Relaxed surfaces of GaTi3N2 (P63/mmc)

Miller indices refer to the conventional cell with roughly a = 3.0 Å, c = 18.1 Å. A slab's termination, or an adsorbate's site, needn't be the most stable one. Unless it was free, the lattice is the bulk crystal's, which may come from another functional.

A (10-10) slab with F added as an adsorbate (FGa24N48Ti72), relaxed in r2SCAN with the first 72 atoms held:
145
Lattice="8.9932 0 0 0 18.1177 0 0 0 27.6806" pbc="T T F"
Ga 0 4.529 6.356
Ga 2.998 4.529 6.356
Ga 5.995 4.529 6.356
Ti 1.499 2.34 7.158
Ti 4.497 2.34 7.158
Ti 7.494 2.34 7.158
Ti 1.499 6.718 7.158
Ti 4.497 6.718 7.158
Ti 7.494 6.718 7.158
N 0 1.158 7.801
N 2.998 1.158 7.801
N 5.995 1.158 7.801
N 0 7.901 7.801
N 2.998 7.901 7.801
N 5.995 7.901 7.801
Ti 1.499 0.09 8.81
Ti 4.497 0.09 8.81
Ti 7.494 0.09 8.81
Ga 1.499 4.529 8.776
Ga 4.497 4.529 8.776
Ga 7.494 4.529 8.776
Ti 1.499 8.969 8.81
Ti 4.497 8.969 8.81
Ti 7.494 8.969 8.81
N 0 10.311 9.532
N 2.998 10.311 9.532
N 5.995 10.311 9.532
N 0 16.865 9.532
N 2.998 16.865 9.532
N 5.995 16.865 9.532
Ti 0 2.405 9.586
Ti 2.998 2.405 9.586
Ti 5.995 2.405 9.586
Ti 0 6.654 9.586
Ti 2.998 6.654 9.586
Ti 5.995 6.654 9.586
Ti 1.499 11.339 10.388
Ti 4.497 11.339 10.388
Ti 7.494 11.339 10.388
Ti 1.499 15.837 10.388
Ti 4.497 15.837 10.388
Ti 7.494 15.837 10.388
N 1.499 1.247 10.465
N 4.497 1.247 10.465
N 7.494 1.247 10.465
N 1.499 7.812 10.465
N 4.497 7.812 10.465
N 7.494 7.812 10.465
Ga 0 13.588 11.163
Ga 2.998 13.588 11.163
Ga 5.995 13.588 11.163
Ti 0 0.026 11.344
Ti 2.998 0.026 11.344
Ti 5.995 0.026 11.344
Ga 0 4.529 11.334
Ga 2.998 4.529 11.334
Ga 5.995 4.529 11.334
Ti 0 9.033 11.344
Ti 2.998 9.033 11.344
Ti 5.995 9.033 11.344
N 1.499 10.317 12.113
N 4.497 10.317 12.113
N 7.494 10.317 12.113
N 1.499 16.859 12.113
N 4.497 16.859 12.113
N 7.494 16.859 12.113
Ti 1.499 2.381 12.166
Ti 4.497 2.381 12.166
Ti 7.494 2.381 12.166
Ti 1.499 6.678 12.166
Ti 4.497 6.678 12.166
Ti 7.494 6.678 12.166
Ti -0.001 11.438 13.019
Ti 2.998 11.438 13.019
Ti 5.995 11.439 13.025
Ti 0 15.74 13.027
Ti 2.998 15.74 13.027
Ti 5.995 15.737 13.017
N 0.001 1.258 13.066
N 2.997 1.258 13.066
N 5.995 1.258 13.065
N 2.999 7.8 13.067
N 5.995 7.803 13.065
N 8.992 7.8 13.067
Ti 1.499 9.077 13.833
Ti 4.5 9.083 13.838
Ti 7.491 9.083 13.838
Ga 1.499 13.591 13.819
Ga 4.5 13.587 13.84
Ga 7.491 13.587 13.84
Ti 1.499 18.093 13.839
Ti 4.497 18.1 13.834
Ti 7.494 18.1 13.834
Ga 1.499 4.531 14.011
Ga 4.499 4.529 14.008
Ga 7.492 4.529 14.008
N 0 10.315 14.722
N 2.997 10.315 14.722
N 5.995 10.299 14.726
N 0.006 16.872 14.72
N 2.991 16.872 14.72
N 5.995 16.877 14.713
Ti 0.001 2.292 14.785
Ti 2.996 2.292 14.785
Ti 5.995 2.288 14.787
Ti 3 6.766 14.784
Ti 5.995 6.774 14.788
Ti 8.991 6.766 14.784
N 1.499 1.26 15.642
N 4.494 1.263 15.641
N 7.497 1.263 15.641
N 1.499 7.796 15.626
N 4.501 7.801 15.648
N 7.49 7.801 15.648
Ti 1.499 11.488 15.601
Ti 4.505 11.456 15.618
Ti 7.486 11.456 15.618
Ti 1.499 15.672 15.643
Ti 4.499 15.719 15.598
Ti 7.492 15.719 15.598
Ti 3.002 9.144 16.343
Ti 8.989 9.144 16.343
Ti 5.995 9.139 16.382
Ga 3.072 13.562 16.385
Ga 5.995 13.591 16.412
Ga 8.919 13.562 16.385
Ti 0.004 18.045 16.356
Ti 2.993 18.045 16.356
Ti 5.995 18.039 16.363
N 1.499 10.192 17.239
N 4.473 10.22 17.398
N 7.518 10.22 17.398
N 1.499 16.994 17.388
N 4.509 16.987 17.367
N 7.482 16.987 17.367
Ti 5.995 11.401 18.024
Ti 3.024 15.827 18.016
Ti 5.995 15.779 18.019
Ti 8.967 15.827 18.016
Ti 0.066 11.307 18.166
Ti 2.932 11.307 18.166
Ga 1.499 13.73 18.537
Ga 4.501 13.581 18.835
Ga 7.49 13.581 18.835
F 1.499 11.039 19.615

A (10-10) slab with F added as an adsorbate (FGa24N48Ti72), relaxed in r2SCAN with the first 72 atoms held:
145
Lattice="8.9932 0 0 0 18.1177 0 0 0 27.6806" pbc="T T F"
Ga 0 4.529 6.356
Ga 2.998 4.529 6.356
Ga 5.995 4.529 6.356
Ti 1.499 2.34 7.158
Ti 4.497 2.34 7.158
Ti 7.494 2.34 7.158
Ti 1.499 6.718 7.158
Ti 4.497 6.718 7.158
Ti 7.494 6.718 7.158
N 0 1.158 7.801
N 2.998 1.158 7.801
N 5.995 1.158 7.801
N 0 7.901 7.801
N 2.998 7.901 7.801
N 5.995 7.901 7.801
Ti 1.499 0.09 8.81
Ti 4.497 0.09 8.81
Ti 7.494 0.09 8.81
Ga 1.499 4.529 8.776
Ga 4.497 4.529 8.776
Ga 7.494 4.529 8.776
Ti 1.499 8.969 8.81
Ti 4.497 8.969 8.81
Ti 7.494 8.969 8.81
N 0 10.311 9.532
N 2.998 10.311 9.532
N 5.995 10.311 9.532
N 0 16.865 9.532
N 2.998 16.865 9.532
N 5.995 16.865 9.532
Ti 0 2.405 9.586
Ti 2.998 2.405 9.586
Ti 5.995 2.405 9.586
Ti 0 6.654 9.586
Ti 2.998 6.654 9.586
Ti 5.995 6.654 9.586
Ti 1.499 11.339 10.388
Ti 4.497 11.339 10.388
Ti 7.494 11.339 10.388
Ti 1.499 15.837 10.388
Ti 4.497 15.837 10.388
Ti 7.494 15.837 10.388
N 1.499 1.247 10.465
N 4.497 1.247 10.465
N 7.494 1.247 10.465
N 1.499 7.812 10.465
N 4.497 7.812 10.465
N 7.494 7.812 10.465
Ga 0 13.588 11.163
Ga 2.998 13.588 11.163
Ga 5.995 13.588 11.163
Ti 0 0.026 11.344
Ti 2.998 0.026 11.344
Ti 5.995 0.026 11.344
Ga 0 4.529 11.334
Ga 2.998 4.529 11.334
Ga 5.995 4.529 11.334
Ti 0 9.033 11.344
Ti 2.998 9.033 11.344
Ti 5.995 9.033 11.344
N 1.499 10.317 12.113
N 4.497 10.317 12.113
N 7.494 10.317 12.113
N 1.499 16.859 12.113
N 4.497 16.859 12.113
N 7.494 16.859 12.113
Ti 1.499 2.381 12.166
Ti 4.497 2.381 12.166
Ti 7.494 2.381 12.166
Ti 1.499 6.678 12.166
Ti 4.497 6.678 12.166
Ti 7.494 6.678 12.166
Ti 0 11.43 13.02
Ti 2.999 11.441 13.011
Ti 5.994 11.441 13.011
Ti 0 15.739 13.023
Ti 2.997 15.74 13.02
Ti 5.996 15.74 13.02
N 0 1.258 13.067
N 2.998 1.258 13.067
N 5.995 1.258 13.067
N 0 7.8 13.071
N 2.998 7.802 13.066
N 5.995 7.802 13.066
Ti 1.496 9.088 13.845
Ti 4.497 9.084 13.838
Ti 7.497 9.088 13.845
Ga 1.498 13.587 13.825
Ga 4.497 13.587 13.838
Ga 7.495 13.587 13.825
Ti 1.499 18.095 13.836
Ti 4.497 18.098 13.835
Ti 7.495 18.095 13.836
Ga 1.498 4.53 14.02
Ga 4.497 4.53 14.013
Ga 7.495 4.53 14.02
N 0 10.313 14.731
N 2.992 10.31 14.714
N 6.001 10.31 14.714
N 0 16.871 14.719
N 2.994 16.869 14.717
N 5.999 16.869 14.717
Ti 0 2.286 14.791
Ti 2.997 2.283 14.791
Ti 5.997 2.283 14.791
Ti 0 6.772 14.795
Ti 2.995 6.78 14.791
Ti 5.998 6.78 14.791
N 1.498 1.252 15.645
N 4.497 1.252 15.644
N 7.495 1.252 15.645
N 1.497 7.81 15.648
N 4.497 7.807 15.648
N 7.496 7.81 15.648
Ti 1.504 11.475 15.599
Ti 4.497 11.453 15.577
Ti 7.49 11.475 15.599
Ti 1.491 15.688 15.609
Ti 4.497 15.711 15.595
Ti 7.503 15.688 15.609
Ti 2.999 9.148 16.369
Ti 5.994 9.148 16.369
Ti 0 9.157 16.366
Ga 0 13.538 16.415
Ga 3.023 13.583 16.383
Ga 5.971 13.583 16.383
Ti 0 18.033 16.36
Ti 2.994 18.026 16.362
Ti 6 18.026 16.362
N 1.494 10.243 17.344
N 7.499 10.243 17.344
N 4.497 10.203 17.383
N 1.502 16.966 17.376
N 4.497 16.962 17.366
N 7.491 16.966 17.376
Ti 3.015 11.407 18.005
Ti 5.979 11.407 18.005
Ti 0 15.802 18.018
Ti 3.008 15.775 18.016
Ti 5.986 15.775 18.016
Ti 0 11.221 18.333
Ga 1.505 13.596 18.746
Ga 7.488 13.596 18.746
Ga 4.497 13.595 18.829
F 0 10.462 19.963
